Relaxed point defects in KTl4In5Se10 (I4/mcm)

Each is one defect in a periodic cell, named by the atoms that it adds and removes. Nearby atoms may have rearranged, and its site needn't be the most stable one. Unless it was free, the lattice is the bulk crystal's, which may come from another functional.

One interstitial Tl atom (In20K4Se40Tl17, charge +3), loosely relaxed in r2SCAN+rVV10:
81
Lattice="-8.0532 -8.0532 0 8.0532 -8.0532 0 -4.0266 -4.0266 17.1851" pbc="T T T"
Se 1.409 -10.726 0.001
Se -2.927 -9.527 -0.001
Tl -1.071 -7.54 0.001
Se 2.722 -6.779 0.002
Se -1.646 -4.949 0.001
Se 1.469 -2.645 0.002
Tl -0.01 -16.072 1.726
In -0.034 -12.144 1.709
In 4.237 -8.095 1.711
Tl -4.091 -12.209 1.754
Tl 3.87 -12.133 1.813
In -4.259 -8.044 1.778
In 0.048 -3.9 1.789
Tl 0.638 -8.375 2.177
Se 1.375 -13.493 3.437
Se -1.327 -10.598 3.371
Se 2.798 -9.515 3.448
Se -2.68 -6.707 3.369
Se 1.355 -5.484 3.394
Se -2.586 -14.68 3.454
Se -5.521 -9.503 3.488
Se -1.404 -2.618 3.498
Tl -4.009 -12.044 5.109
Tl -8.057 -8.081 5.145
In 0.014 -12.032 5.152
In -4.076 -8.062 5.156
In 4.08 -7.971 5.227
Tl -3.978 -4.123 5.188
In 0 -4.053 5.19
Tl -0.173 -8.009 5.33
Se -1.416 -13.442 6.82
Se -2.64 -9.449 6.849
Se -6.642 -10.699 6.864
Se 1.396 -10.644 6.865
Se 5.41 -9.441 6.904
Se -5.433 -6.637 6.866
Se 2.598 -6.639 6.873
Se -1.412 -5.43 6.9
K -4.013 -12.099 8.509
In -4.05 -16.084 8.62
K -0.034 -16.062 8.557
In -8.049 -12.051 8.606
In -0.025 -12.059 8.561
K 3.987 -12.044 8.626
In -4.022 -8.029 8.576
K 0.019 -8.069 8.668
Se -2.64 -14.661 10.318
Se -6.672 -13.47 10.337
Se 1.377 -13.46 10.288
Se -9.463 -10.655 10.31
Se -1.433 -10.663 10.304
Se -5.443 -9.455 10.284
Se -2.622 -6.666 10.314
Se 2.61 -9.409 10.362
Tl -4.218 -12.019 11.848
In -4.021 -16.049 12.033
In -8.112 -12.082 12.024
Tl 4.012 -12.087 12.041
In 0.042 -11.99 11.961
Tl -8.022 -8.137 11.993
In -4.038 -8.065 11.992
Tl -0.014 -8.02 12.065
Se -2.655 -17.507 13.748
Se -1.235 -13.535 13.742
Se 1.431 -10.641 13.731
Se -5.436 -6.634 13.687
Se -1.499 -5.47 13.697
Se -5.367 -14.62 13.809
Se -6.712 -10.724 13.808
Se -2.672 -9.491 13.786
Tl -3.408 -12.37 14.977
Tl -0.15 -16.145 15.372
In -8.279 -12.067 15.403
Tl -0.055 -8.159 15.424
In -3.982 -7.915 15.397
In -4.068 -16.156 15.472
In 0.208 -12.117 15.472
Tl 4.02 -12.037 15.456
Se -5.493 -17.515 17.182
Se 1.527 -13.566 17.182
Se -9.535 -10.623 17.183

One interstitial Tl atom (In20K4Se40Tl17, charge +1), relaxed in r2SCAN+rVV10:
81
Lattice="-8.0532 -8.0532 0 8.0532 -8.0532 0 -4.0266 -4.0266 17.1851" pbc="T T T"
Se -1.412 -13.385 0.096
Se 1.438 -10.651 0.097
Se -2.575 -9.461 0.087
Se 5.351 -9.499 0.098
Tl -7.963 -8.097 0.115
Se 2.623 -6.657 0.103
Se -5.278 -6.596 0.092
Se -1.379 -5.452 0.094
Se 1.498 -2.765 0.09
Tl -3.983 -12.1 1.792
In 0.016 -12.019 1.814
In -3.946 -8.06 1.814
In 4.003 -8.059 1.824
Tl 0.032 -8.048 1.802
In 0.034 -4.08 1.819
Tl -3.997 -4.021 1.753
Tl 0.017 -16.061 2.941
Se 1.449 -13.39 3.533
Se -1.405 -10.678 3.548
Se -5.339 -9.493 3.512
Se 2.628 -9.468 3.547
Se -1.404 -2.705 3.528
Se -2.702 -14.673 3.553
Se -2.6 -6.656 3.557
Se 1.429 -5.447 3.555
Tl -4.014 -4.036 5.053
Tl -4.039 -12.074 5.202
Tl -0.015 -8.069 5.198
In -0.007 -12.064 5.265
In -4 -8.073 5.258
In 3.977 -8.046 5.271
In 0.014 -4.066 5.264
Tl -0.063 -16.143 5.832
Se -1.366 -13.491 6.996
Se -6.672 -10.686 6.988
Se 1.401 -10.656 6.953
Se -2.608 -9.467 6.972
Se 5.431 -9.426 6.974
Se -5.438 -6.706 6.971
Se 2.619 -6.644 6.994
Se -1.381 -5.472 6.962
K -4.026 -4.029 8.372
In -4.004 -16.06 8.7
K -4.002 -12.081 8.685
In 0.039 -12.053 8.687
In -4.026 -8.098 8.682
K 0.027 -8.076 8.687
In 0.005 -4.091 8.687
K -8.009 -8.062 9.021
Se -2.608 -14.682 10.421
Se -6.614 -13.499 10.396
Se 1.446 -13.445 10.411
Se -9.438 -10.723 10.402
Se -1.385 -10.677 10.39
Se -5.388 -9.498 10.417
Se 2.683 -9.47 10.399
Se -2.618 -6.668 10.378
Tl -3.932 -4.078 11.57
In -4.004 -16.092 12.117
In -7.992 -12.094 12.111
In -0.005 -12.071 12.107
In -3.986 -8.096 12.108
Tl -3.993 -12.079 12.173
Tl 0.039 -8.037 12.167
Tl -8.037 -8.051 12.325
Se -5.409 -14.699 13.827
Se -1.381 -13.49 13.822
Se -6.614 -10.68 13.821
Se 1.326 -10.637 13.849
Se -2.577 -9.473 13.821
Se -5.416 -6.739 13.838
Se -1.314 -5.453 13.839
Se -2.57 -17.435 13.852
Tl 3.976 -12.036 14.473
In -4.002 -16.053 15.564
In -7.982 -12.086 15.551
Tl -4.005 -12.087 15.568
In -0.033 -12.085 15.564
Tl -8.002 -8.057 15.612
In -3.986 -8.116 15.552
Tl 0.04 -8.051 15.576

One interstitial Tl atom (In20K4Se40Tl17, charge +2, atomic moments summing to 0.7 μB), relaxed in r2SCAN+rVV10:
81
Lattice="-8.0532 -8.0532 0 8.0532 -8.0532 0 -4.0266 -4.0266 17.1851" pbc="T T T"
Se -1.381 -13.431 0.095
Se 1.439 -10.658 0.097
Se -2.59 -9.468 0.092
Se 5.396 -9.47 0.096
Tl -7.97 -8.095 0.106
Se -5.332 -6.632 0.093
Se 2.638 -6.647 0.1
Se -1.383 -5.449 0.096
Se 1.461 -2.712 0.096
Tl -3.986 -12.1 1.806
In 0.025 -12.031 1.816
In -3.966 -8.075 1.82
Tl 0.029 -8.051 1.807
In 4.014 -8.047 1.824
In 0.023 -4.077 1.824
Tl -3.999 -4.025 1.756
Tl 0.01 -16.07 2.925
Se -2.656 -14.681 3.545
Se 1.432 -13.433 3.534
Se -1.404 -10.686 3.538
Se -5.38 -9.482 3.525
Se 2.646 -9.467 3.537
Se -2.617 -6.654 3.544
Se 1.434 -5.438 3.547
Se -1.393 -2.67 3.527
Tl -4.01 -4.032 5.062
Tl -4.031 -12.075 5.217
Tl -0.008 -8.069 5.198
In -0.019 -12.078 5.264
In -4.009 -8.061 5.262
In 4.009 -8.057 5.268
In 0.025 -4.051 5.262
Tl -8.071 -8.083 5.828
Se 1.4 -10.662 6.933
Se -1.38 -5.464 6.944
Se -1.359 -13.506 7.004
Se -6.676 -10.677 6.999
Se -2.62 -9.466 6.968
Se 5.464 -9.419 6.976
Se -5.455 -6.702 6.975
Se 2.64 -6.648 6.977
K -4.023 -4.026 8.365
In -3.989 -16.058 8.697
K -4.004 -12.084 8.7
In 0.05 -12.052 8.685
In -4.042 -8.103 8.686
K 0.026 -8.073 8.673
In -0.008 -4.092 8.688
K -8.026 -8.06 9.024
Se -2.612 -14.683 10.439
Se -6.63 -13.498 10.406
Se 1.464 -13.445 10.405
Se -9.458 -10.727 10.404
Se -1.371 -10.682 10.401
Se -5.394 -9.492 10.438
Se 2.685 -9.48 10.381
Se -2.627 -6.654 10.368
Tl -3.945 -4.066 11.565
In -4.02 -16.105 12.113
In -8.005 -12.087 12.116
In 0.012 -12.085 12.108
In -3.978 -8.078 12.109
Tl -3.993 -12.083 12.175
Tl 0.029 -8.04 12.153
Tl -8.034 -8.055 12.32
Se -2.588 -17.468 13.849
Se -5.413 -14.708 13.833
Se -1.367 -13.492 13.836
Se -6.625 -10.677 13.836
Se 1.372 -10.644 13.842
Se -2.58 -9.46 13.833
Se -5.408 -6.705 13.841
Se -1.35 -5.446 13.84
Tl 3.98 -12.041 14.472
In -7.994 -12.099 15.548
In -3.996 -16.06 15.56
Tl -4.002 -12.089 15.566
In -0.016 -12.071 15.559
Tl -8.006 -8.056 15.621
In -3.999 -8.106 15.553
Tl 0.036 -8.045 15.564

One interstitial In atom (In21K4Se40Tl16, charge +3), loosely relaxed in r2SCAN+rVV10:
81
Lattice="-8.0532 -8.0532 0 8.0532 -8.0532 0 -4.0266 -4.0266 17.1851" pbc="T T T"
Se 1.39 -10.701 0.018
Se -2.602 -9.457 0.009
Se 5.466 -9.439 0.009
Se -5.415 -6.659 0.007
Se 2.653 -6.647 0.007
Se 1.428 -2.59 0.02
Tl -0.06 -16.14 1.47
Tl -3.989 -4.002 1.495
Tl -4.052 -12.124 1.574
In -0.159 -12.004 1.644
Tl 0.036 -8.048 1.611
In 3.978 -8.127 1.689
In -3.888 -7.93 1.661
In 0.095 -4.072 1.683
Se 1.495 -13.226 3.434
Se 2.552 -9.533 3.383
Se -2.461 -6.534 3.362
Se 1.482 -5.416 3.438
Se -1.414 -2.733 3.438
Se -2.751 -14.778 3.512
Se -1.447 -10.663 3.454
Se -5.188 -9.326 3.549
In -6.57 -7.431 4.692
Tl -1.02 -16.496 5.004
Tl -4 -12.121 5.143
Tl 0.118 -8.01 5.07
Tl -3.934 -4.004 5.059
In -0.025 -11.934 5.221
In -3.415 -8.055 5.188
In 3.677 -8.049 5.161
In 0.061 -4.089 5.18
Se -6.664 -10.652 6.845
Se 5.268 -9.441 6.818
Se -5.158 -6.686 6.769
Se -1.319 -13.484 6.855
Se 1.462 -10.653 6.903
Se 2.564 -6.562 6.928
Se -1.375 -5.437 6.875
Se -2.447 -9.586 6.965
K -7.986 -8.034 8.535
In -8.018 -12.076 8.606
K -4.008 -12.098 8.637
In 0.043 -12.062 8.623
K 0.043 -8.036 8.619
K -3.996 -4.042 8.587
In -4.051 -15.969 8.651
In -3.923 -8.246 8.654
Se -2.575 -14.679 10.329
Se -6.635 -13.472 10.326
Se 1.431 -13.482 10.313
Se -9.438 -10.662 10.287
Se -1.375 -10.677 10.322
Se -5.434 -9.481 10.329
Se 2.673 -9.439 10.285
Se -2.641 -6.669 10.268
In -4 -16.104 12.031
Tl -0.005 -16.1 12.003
In -8.045 -12.055 12.019
In 0.019 -12.087 12.034
Tl 4.022 -12.055 11.988
Tl 0 -8.054 12.029
In -4.026 -8.037 12.032
Tl -4.018 -12.069 12.086
Se -2.594 -17.513 13.743
Se 1.435 -10.661 13.73
Se -2.605 -9.428 13.744
Se -1.385 -5.425 13.735
Se -5.402 -14.719 13.757
Se -1.367 -13.473 13.774
Se -6.639 -10.673 13.754
Se -5.411 -6.634 13.755
Tl -8.01 -8.056 15.337
Tl -3.961 -4.036 15.288
In -4.002 -16.132 15.45
In -8.034 -12.092 15.45
Tl -3.995 -12.088 15.423
Tl 0.03 -8.023 15.369
In 0.049 -12.048 15.451
In -3.996 -8.029 15.454
Se -5.442 -17.551 17.174
Se -5.383 -9.444 17.182

Se in place of one K atom (In20K3Se41Tl16, charge +1), loosely relaxed in r2SCAN+rVV10:
80
Lattice="-8.0532 -8.0532 0 8.0532 -8.0532 0 -4.0266 -4.0266 17.1851" pbc="T T T"
Tl -4.036 -12.087 1.68
In -0.03 -12.075 1.654
In -4.005 -8.099 1.657
Tl -0.002 -8.05 1.691
In 4.009 -7.998 1.657
In 0.035 -4.026 1.657
Tl 0.001 -16.102 1.959
Tl 4.007 -12.072 2.021
Se -2.619 -14.703 3.379
Se 1.374 -13.474 3.359
Se -1.397 -10.647 3.375
Se -5.43 -9.443 3.381
Se 2.608 -9.424 3.358
Se -2.6 -6.671 3.353
Se 1.404 -5.454 3.376
Se -1.368 -2.626 3.36
Tl -4.014 -12.054 5.026
In -0.024 -12.082 5.08
Tl 0.003 -8.052 5.08
In 4.047 -8.063 5.082
In -4.039 -8.024 5.079
In 0.032 -4.02 5.08
Tl -4.003 -4.005 5.239
Tl -8.051 -8.055 5.551
Se -1.485 -13.487 6.741
Se -6.576 -10.675 6.756
Se 1.382 -10.743 6.845
Se 5.421 -9.537 6.764
Se -2.682 -9.421 6.835
Se 2.671 -6.684 6.836
Se -5.42 -6.558 6.756
Se -1.385 -5.367 6.837
In -0.093 -12.17 8.469
K -4.034 -12.086 8.532
In -7.968 -12.007 8.472
K -0.009 -8.062 8.54
In 4.068 -8.149 8.478
In -4.102 -7.971 8.477
K 4.012 -12.089 8.67
Se -0.025 -16.126 9.935
Se -2.435 -14.905 10.216
Se 1.194 -13.695 10.224
Se -6.663 -13.457 10.21
Se -1.415 -10.721 10.199
Se -9.283 -10.483 10.215
Se 2.632 -9.462 10.221
Se -5.647 -9.279 10.208
Se -2.667 -6.664 10.227
In -3.978 -16.24 11.966
In -0.126 -12.132 11.961
In -7.955 -12.031 11.963
Tl -0.041 -8.062 12.045
In -4.111 -7.959 11.967
Tl -4.05 -12.108 12.094
Tl -4.038 -4.046 12.209
Tl -0.011 -16.106 12.969
Se -5.365 -14.733 13.593
Se 1.38 -10.746 13.592
Se -2.692 -9.45 13.583
Se -1.381 -5.369 13.61
Se -2.703 -17.635 13.749
Se -1.528 -13.411 13.742
Se -6.527 -10.757 13.723
Se -5.351 -6.544 13.764
In -4.046 -16.098 15.404
In -8.042 -12.105 15.402
In 0.012 -12.062 15.399
In -3.964 -8.062 15.406
Tl 0.048 -8.055 15.425
Tl -4.007 -12.073 15.537
Tl -4.008 -4.033 15.718
Tl -8.019 -8.044 16.035
Se -5.467 -17.482 17.111
Se -2.656 -14.702 17.124
Se -6.652 -13.523 17.105
Se 1.398 -13.428 17.144
Se -9.431 -10.72 17.132
Se -1.386 -10.632 17.093
Se -5.373 -9.46 17.119
Se -2.565 -6.677 17.122

Se in place of one K atom (In20K3Se41Tl16, charge -1), relaxed in r2SCAN+rVV10:
80
Lattice="-8.0532 -8.0532 0 8.0532 -8.0532 0 -4.0266 -4.0266 17.1851" pbc="T T T"
Se 5.439 -9.441 0
Se -5.413 -6.658 0.019
Se 1.399 -2.638 0.034
Se -1.372 -13.471 0.058
Tl -3.999 -4.002 1.508
Tl 0.049 -8.046 1.646
Tl -4.006 -12.08 1.739
In 0.053 -12.021 1.705
In -3.983 -8.047 1.71
In 4.057 -8.032 1.71
In -0.01 -4.062 1.723
Tl -7.995 -8.061 2.052
Se -2.608 -14.685 3.434
Se 1.463 -13.376 3.418
Se -1.339 -10.581 3.386
Se -5.331 -9.462 3.427
Se 2.649 -9.416 3.441
Se -2.58 -6.636 3.417
Se 1.431 -5.453 3.417
Se -1.363 -2.656 3.455
Tl -3.966 -4.142 5.004
Tl -3.919 -11.999 5.117
In 0.078 -11.937 5.126
Tl 0.02 -7.99 5.095
In 3.975 -7.932 5.128
In -3.966 -8.034 5.151
In 0.092 -4.025 5.163
Tl -7.889 -7.995 5.392
Se -1.371 -13.328 6.749
Se -6.437 -10.766 6.8
Se -5.408 -6.646 6.834
Se 1.476 -10.627 6.904
Se 5.119 -9.614 6.909
Se -2.591 -9.415 6.882
Se 2.668 -6.569 6.905
Se -1.351 -5.303 6.922
Se -1.061 -16.639 7.932
K -3.952 -12.064 8.601
In 0.03 -12.092 8.56
In -8.011 -11.847 8.612
In -4.101 -8.086 8.585
K -0.023 -7.991 8.6
In -4.11 -16.014 8.705
K -4.062 -4.136 8.681
Se 1.38 -13.514 10.282
Se -6.668 -13.444 10.282
Se -1.375 -10.699 10.301
Se -5.454 -9.528 10.282
Se -2.682 -6.724 10.33
Se 2.595 -9.468 10.356
Se -2.786 -14.611 10.456
Se -9.565 -10.856 10.472
Tl -0.133 -16.192 11.465
In 0.009 -12.124 12.008
In -4.087 -8.141 12.022
In -4.114 -16.126 12.104
In -8.101 -12.232 12.085
Tl -4.116 -12.13 12.071
Tl -0.058 -8.138 12.097
Tl -4.034 -4.107 12.223
Se -1.404 -13.504 13.732
Se -6.705 -10.721 13.73
Se 1.377 -10.705 13.749
Se -5.446 -6.701 13.738
Se -2.666 -17.521 13.773
Se -5.493 -14.726 13.826
Se -2.638 -9.472 13.761
Se -1.428 -5.515 13.858
Tl -8.05 -8.076 15.15
Tl -4.043 -12.062 15.426
In -4.028 -16.115 15.496
In -8.057 -12.09 15.485
In -0.023 -12.116 15.455
Tl 0.008 -8.068 15.527
In -4.008 -8.031 15.466
Tl 4.02 -12.078 15.686
Se -2.591 -14.678 17.145
Se -6.625 -13.477 17.183
Se -1.389 -10.685 17.176
Se -5.419 -9.457 17.16

Se in place of one K atom (In20K3Se41Tl16, charge -3), relaxed in r2SCAN+rVV10:
80
Lattice="-8.0532 -8.0532 0 8.0532 -8.0532 0 -4.0266 -4.0266 17.1851" pbc="T T T"
Se -1.395 -13.457 0.034
Se 5.422 -9.417 0.029
Se 2.612 -6.616 0.013
Se 1.426 -2.626 0.039
Tl -4.012 -4.018 1.493
Tl -0.002 -8.043 1.62
In 0.015 -12.009 1.704
In -3.994 -8.051 1.666
In 4.019 -8.004 1.729
In 0.004 -4.058 1.709
Tl -4.026 -12.05 1.784
Tl 0.02 -16.077 2.174
Se -2.504 -6.657 3.298
Se -2.669 -14.675 3.439
Se 1.395 -13.388 3.389
Se -1.385 -10.612 3.422
Se -5.377 -9.408 3.389
Se 2.582 -9.393 3.42
Se 1.391 -5.473 3.421
Se -1.361 -2.637 3.402
Tl 4.03 -11.969 4.973
Tl -4.022 -11.917 5.14
Tl 0.05 -8.074 5.101
In -3.91 -7.986 5.071
In -0.001 -4.054 5.14
In -0.06 -12.096 5.169
In 4.018 -8.03 5.172
Tl 0.027 -16.039 5.742
Se -5.241 -6.309 6.434
Se -1.7 -13.432 6.649
Se -1.414 -5.44 6.836
Se -6.644 -10.771 6.853
Se 5.361 -9.493 6.854
Se 2.553 -6.727 6.897
Se -2.985 -9.396 7.01
Se 1.283 -10.956 7.054
In -4.811 -7.958 8.541
In 0.089 -12.87 8.625
K -4.09 -12.138 8.581
K 4.029 -12.071 8.593
K -0.222 -8.275 8.577
In 4.022 -8.092 8.601
Se -7.566 -7.567 8.587
In -0.047 -4.028 8.576
Se -2.897 -6.767 10.114
Se -1.344 -11.036 10.161
Se -2.716 -14.687 10.321
Se -6.727 -13.551 10.275
Se -9.494 -10.737 10.323
Se 2.61 -9.463 10.338
Se -5.377 -9.749 10.517
Se 1.737 -13.297 10.733
Tl -7.976 -8.03 11.437
In -4.052 -16.103 12.031
In -8.032 -12.088 12.001
Tl -3.873 -12.076 12.025
In -4.034 -8.116 11.997
In 0.061 -11.969 12.1
Tl -0.016 -8.021 12.053
Tl -3.936 -4.029 12.222
Se -6.627 -10.723 13.736
Se -2.554 -9.443 13.746
Se -1.343 -5.475 13.749
Se -2.634 -17.464 13.763
Se -5.469 -14.718 13.757
Se -1.353 -13.432 13.788
Se -5.334 -6.669 13.78
Se 1.398 -10.558 13.866
Tl -8.021 -8.03 15.014
In -8.01 -12.091 15.442
Tl -3.992 -12.093 15.379
In -4.053 -16.113 15.465
In 0.005 -12.042 15.504
In -3.95 -8.046 15.466
Tl 0.022 -8.048 15.541
Tl -4.014 -4.031 15.696
Se -2.616 -14.691 17.131
Se -9.421 -10.686 17.143
Se -5.397 -9.451 17.14
Se -6.617 -13.494 17.159

Se in place of one K atom (In20K3Se41Tl16, charge -2, atomic moments summing to 0.6 μB), relaxed in r2SCAN+rVV10:
80
Lattice="-8.0532 -8.0532 0 8.0532 -8.0532 0 -4.0266 -4.0266 17.1851" pbc="T T T"
Se -1.426 -13.482 0.023
Se 5.403 -9.453 0.011
Se 2.621 -6.639 0.002
Se 1.424 -2.645 0.03
Tl 4.011 -12.076 1.512
Tl -0.002 -8.042 1.628
In -0.007 -12.037 1.688
In -4.009 -8.045 1.668
In 4.036 -8.02 1.724
In -0.021 -4.038 1.719
Tl -4.051 -12.067 1.779
Tl 0.02 -16.066 2.075
Se -2.509 -6.638 3.286
Se -2.639 -14.686 3.431
Se 1.376 -13.408 3.399
Se -1.395 -10.585 3.373
Se -5.404 -9.369 3.415
Se 2.597 -9.393 3.431
Se 1.385 -5.431 3.441
Se -1.349 -2.584 3.423
Tl 4.054 -11.98 4.963
In -0.059 -12.025 5.115
Tl -4.042 -11.889 5.119
In -3.874 -7.987 5.062
Tl 0.064 -8.008 5.099
In 4.036 -8.02 5.167
In 0.028 -3.973 5.16
Tl 0.048 -15.962 5.823
Se -5.213 -6.372 6.511
Se -1.688 -13.364 6.618
Se -1.381 -5.402 6.833
Se -6.629 -10.694 6.909
Se 5.383 -9.464 6.869
Se 2.581 -6.694 6.885
Se 1.321 -10.87 6.98
Se -2.865 -9.408 6.96
In 0.001 -12.6 8.543
In -4.603 -7.971 8.543
K -4.07 -12.132 8.582
K -0.165 -8.208 8.571
In 4.01 -8.08 8.604
K -3.982 -4.006 8.56
In -0.013 -4.022 8.59
Se 0.532 -15.302 8.838
Se -1.353 -10.974 10.201
Se -2.813 -6.755 10.177
Se -6.707 -13.559 10.281
Se -9.483 -10.746 10.338
Se 2.591 -9.499 10.302
Se -2.735 -14.715 10.361
Se -5.389 -9.69 10.44
Se 1.756 -13.342 10.606
Tl -8.072 -8.157 11.586
In -4.094 -16.16 12.028
In -8.04 -12.138 12.012
Tl -3.958 -12.143 12.038
In -4.028 -8.136 12.005
In 0.027 -12.086 12.074
Tl -0.018 -8.099 12.055
Tl -3.906 -4.1 12.196
Se -2.673 -17.533 13.75
Se -6.634 -10.755 13.733
Se -2.579 -9.487 13.745
Se -1.372 -5.496 13.747
Se -5.49 -14.758 13.755
Se -1.391 -13.491 13.77
Se 1.387 -10.66 13.8
Se -5.354 -6.7 13.77
Tl -8.029 -8.074 15.084
In -8.039 -12.112 15.444
Tl -4.018 -12.109 15.416
In -4.066 -16.153 15.456
In -0.02 -12.084 15.484
In -3.959 -8.068 15.466
Tl 0.008 -8.081 15.526
Tl -4.042 -4.062 15.687
Se -2.63 -14.726 17.117
Se -9.435 -10.686 17.137
Se -6.645 -13.506 17.162
Se -5.411 -9.448 17.153

Se in place of one Tl atom (In20K4Se41Tl15, charge +3), relaxed in r2SCAN+rVV10:
80
Lattice="-8.0532 -8.0532 0 8.0532 -8.0532 0 -4.0266 -4.0266 17.1851" pbc="T T T"
Se -1.364 -13.607 0.086
Se 1.382 -10.74 0.105
Se -2.68 -9.425 0.107
Se 5.554 -9.419 0.075
Se -5.53 -6.663 0.053
Se 2.701 -6.653 0.124
Se -1.371 -5.372 0.118
Se 1.365 -2.495 0.055
Tl -8.026 -8.033 0.644
Tl 4.05 -12.029 1.595
Tl -4.041 -11.994 1.748
In -0.036 -12.109 1.797
In 4.102 -8.06 1.797
In -4.049 -7.981 1.782
Tl 0.045 -8.011 1.772
In 0.045 -3.975 1.791
Se 0.002 -16.081 3.504
Se -2.386 -14.852 3.54
Se 1.241 -13.686 3.527
Se -1.417 -10.72 3.478
Se 2.7 -9.471 3.456
Se -5.605 -9.292 3.494
Se -2.646 -6.616 3.465
Se 1.447 -5.365 3.463
Se -1.235 -2.415 3.521
Tl -4.01 -4.059 5.138
Tl 0.048 -8.066 5.151
In -4.058 -7.953 5.238
In -0.139 -12.158 5.269
Tl -4.017 -12.077 5.292
In 4.111 -8.187 5.26
In 0.139 -3.946 5.251
Se -1.344 -5.392 6.831
Se 1.349 -10.729 6.855
Se -2.666 -9.42 6.872
Se 2.692 -6.709 6.865
Se -5.423 -6.568 6.919
Se -1.527 -13.46 6.994
Se -6.529 -10.708 6.985
Se 5.44 -9.568 6.959
K -8.044 -8.052 8.238
K 4.007 -12.097 8.484
In -3.992 -16.149 8.645
In -8.013 -12.117 8.636
K -0.005 -8.058 8.595
In -4.059 -8.026 8.628
K -4.035 -12.086 8.734
In -0.053 -12.055 8.656
Se 1.385 -13.46 10.346
Se -9.449 -10.703 10.331
Se -2.639 -14.716 10.374
Se -6.651 -13.51 10.393
Se -1.421 -10.658 10.406
Se 2.624 -9.475 10.365
Se -5.428 -9.448 10.357
Se -2.637 -6.64 10.356
Tl -3.994 -3.993 11.723
Tl -0.006 -16.096 11.844
Tl -0.015 -8.055 12.033
In -4.055 -16.095 12.075
In -8.052 -12.073 12.066
Tl -4.044 -12.086 12.149
In -0.01 -12.087 12.079
In -4.008 -8.079 12.062
Se -2.59 -17.5 13.766
Se 1.375 -10.633 13.791
Se -5.486 -6.696 13.763
Se -1.39 -5.481 13.77
Se -5.434 -14.756 13.882
Se -1.364 -13.486 13.866
Se -6.694 -10.689 13.851
Se -2.622 -9.42 13.863
Tl -4.074 -4.082 14.769
Tl -8.073 -8.084 15.311
In -3.966 -16.167 15.514
In -8.093 -12.148 15.499
Tl -4.04 -12.112 15.522
In 0.023 -12.029 15.519
Tl -0.003 -8.063 15.453
In -4.091 -8.027 15.504

Se in place of one Tl atom (In20K4Se41Tl15, charge +1), relaxed in r2SCAN+rVV10:
80
Lattice="-8.0532 -8.0532 0 8.0532 -8.0532 0 -4.0266 -4.0266 17.1851" pbc="T T T"
Se -1.524 -13.426 0.004
Se 5.366 -9.584 0.001
Se 1.389 -10.768 0.117
Se -2.686 -9.454 0.13
Se 2.707 -6.676 0.114
Se -1.397 -5.37 0.112
Tl -8.033 -8.055 0.814
Tl 4.001 -12.085 1.634
Tl -4.073 -12.068 1.746
In -0.128 -12.122 1.763
In 4.099 -8.153 1.76
In -4.095 -7.962 1.755
Tl -0.015 -8.015 1.751
In 0.059 -3.95 1.757
Se -2.438 -14.863 3.54
Se 1.181 -13.666 3.543
Se -1.406 -10.665 3.494
Se 2.629 -9.425 3.492
Se -5.638 -9.249 3.523
Se -2.64 -6.648 3.475
Se 1.38 -5.388 3.489
Se -1.243 -2.418 3.526
Se -0.055 -16.027 3.797
Tl 4.055 -12.049 5.105
Tl -4.043 -12.021 5.227
Tl -0.002 -8.02 5.155
In -4.077 -7.947 5.233
In 0.086 -3.944 5.245
In -0.121 -12.095 5.262
In 4.048 -8.125 5.258
Se 1.365 -10.701 6.881
Se 5.398 -9.542 6.932
Se -2.679 -9.413 6.879
Se 2.664 -6.664 6.905
Se -5.406 -6.533 6.929
Se -1.375 -5.373 6.868
Se -1.527 -13.415 6.969
Se -6.546 -10.704 6.963
K -0.008 -16.085 8.171
K 4.023 -12.068 8.533
In -4.011 -16.136 8.639
In -8.006 -12.1 8.636
In -0.042 -12.054 8.644
K -0.009 -8.051 8.613
In -4.057 -8 8.623
K -4.028 -12.068 8.721
Se -2.596 -14.738 10.333
Se 1.374 -13.474 10.334
Se -9.419 -10.692 10.339
Se -5.44 -9.429 10.323
Se -6.643 -13.519 10.358
Se -1.395 -10.643 10.38
Se 2.633 -9.459 10.372
Se -2.613 -6.656 10.356
Tl -4.015 -4.045 11.826
Tl -8.028 -8.061 11.88
In -3.99 -8.109 12.048
In -3.999 -16.097 12.064
In -8.014 -12.082 12.057
Tl -4.011 -12.102 12.139
In -0.015 -12.087 12.069
Tl 0.036 -8.067 12.088
Se -2.61 -17.511 13.778
Se -5.382 -14.701 13.806
Se -1.421 -13.48 13.796
Se -6.586 -10.715 13.784
Se 1.399 -10.707 13.793
Se -2.621 -9.515 13.789
Se -5.396 -6.712 13.77
Se -1.341 -5.442 13.783
Tl -3.986 -4.096 14.959
Tl -8.017 -8.078 15.282
Tl 0.024 -8.073 15.434
In -4.004 -16.141 15.509
In -7.995 -12.094 15.499
In -0.005 -12.099 15.506
In -4.013 -8.113 15.497
Tl -3.993 -12.155 15.567
Se -9.365 -10.57 17.15
Se -2.506 -6.745 17.171
